Relaxed crystal structures

GaTiF6 (P-1), relaxed in r2SCAN+U:
{"group": "P-1", "cell": {"a": 5.009, "b": 5.07, "c": 5.35, "alpha": 62.83, "beta": 62.18, "gamma": 60.85}, "sites": [["Ga", "1a", 0, 0, 0], ["Ti", "1h", 0.5, 0.5, 0.5], ["F", "2i", 0.1222, 0.7536, 0.7632], ["F", "2i", 0.2505, 0.6492, 0.2404], ["F", "2i", 0.3593, 0.1285, 0.7508]]}

Na3TiF6 (P21/c), relaxed in r2SCAN+U:
{"group": "P2_1/c", "cell": {"a": 5.527, "b": 5.71, "c": 9.615, "beta": 123.78}, "sites": [["Na", "2a", 0, 0, 0], ["Na", "4e", 0.2265, 0.0605, 0.7417], ["Ti", "2d", 0.5, 0, 0.5], ["F", "4e", 0.1471, 0.1768, 0.443], ["F", "4e", 0.2563, 0.7202, 0.4246], ["F", "4e", 0.3923, 0.0635, 0.2668]]}

Na2LiTiF6 (P21/c), relaxed in r2SCAN+U:
{"group": "P2_1/c", "cell": {"a": 5.348, "b": 5.503, "c": 9.264, "beta": 123.58}, "sites": [["Li", "2a", 0, 0, 0], ["Na", "4e", 0.2263, 0.0603, 0.7434], ["Ti", "2d", 0.5, 0, 0.5], ["F", "4e", 0.1466, 0.2003, 0.4478], ["F", "4e", 0.2533, 0.7121, 0.441], ["F", "4e", 0.3555, 0.035, 0.2512]]}

CaTiF5 (C2/c), relaxed in r2SCAN+U:
{"group": "C2/c", "cell": {"a": 9.088, "b": 6.613, "c": 7.679, "beta": 114.88}, "sites": [["Ca", "4e", 0, 0.4579, 0.25], ["Ti", "4a", 0, 0, 0], ["F", "4e", 0, 0.0966, 0.25], ["F", "8f", 0.0115, 0.3013, 0.9688], ["F", "8f", 0.2295, 0.021, 0.6191]]}

NaTiF4 (Pbcn), relaxed in r2SCAN+U:
{"group": "Pbcn", "cell": {"a": 4.961, "b": 5.801, "c": 11.009}, "sites": [["Na", "4a", 0, 0, 0], ["Ti", "4c", 0, 0.3334, 0.25], ["F", "8d", 0.1794, 0.3097, 0.0991], ["F", "8d", 0.2447, 0.0757, 0.3159]]}

CsTiVF6 (Imma), relaxed in r2SCAN+U:
{"group": "Imma", "cell": {"a": 7.531, "b": 7.512, "c": 10.497}, "sites": [["Cs", "4e", 0, 0.25, 0.6194], ["Ti", "4a", 0, 0, 0], ["V", "4c", 0.25, 0.25, 0.25], ["F", "4e", 0, 0.25, 0.3281], ["F", "4e", 0, 0.25, 0.9304], ["F", "16j", 0.1906, 0.0474, 0.1223]]}

CsTiVF6 (Imma), relaxed in r2SCANh:
{"group": "Imma", "cell": {"a": 7.507, "b": 7.482, "c": 10.466}, "sites": [["Cs", "4e", 0, 0.25, 0.6195], ["Ti", "4a", 0, 0, 0], ["V", "4c", 0.25, 0.25, 0.25], ["F", "4e", 0, 0.25, 0.3274], ["F", "4e", 0, 0.25, 0.9312], ["F", "16j", 0.1904, 0.0478, 0.1219]]}
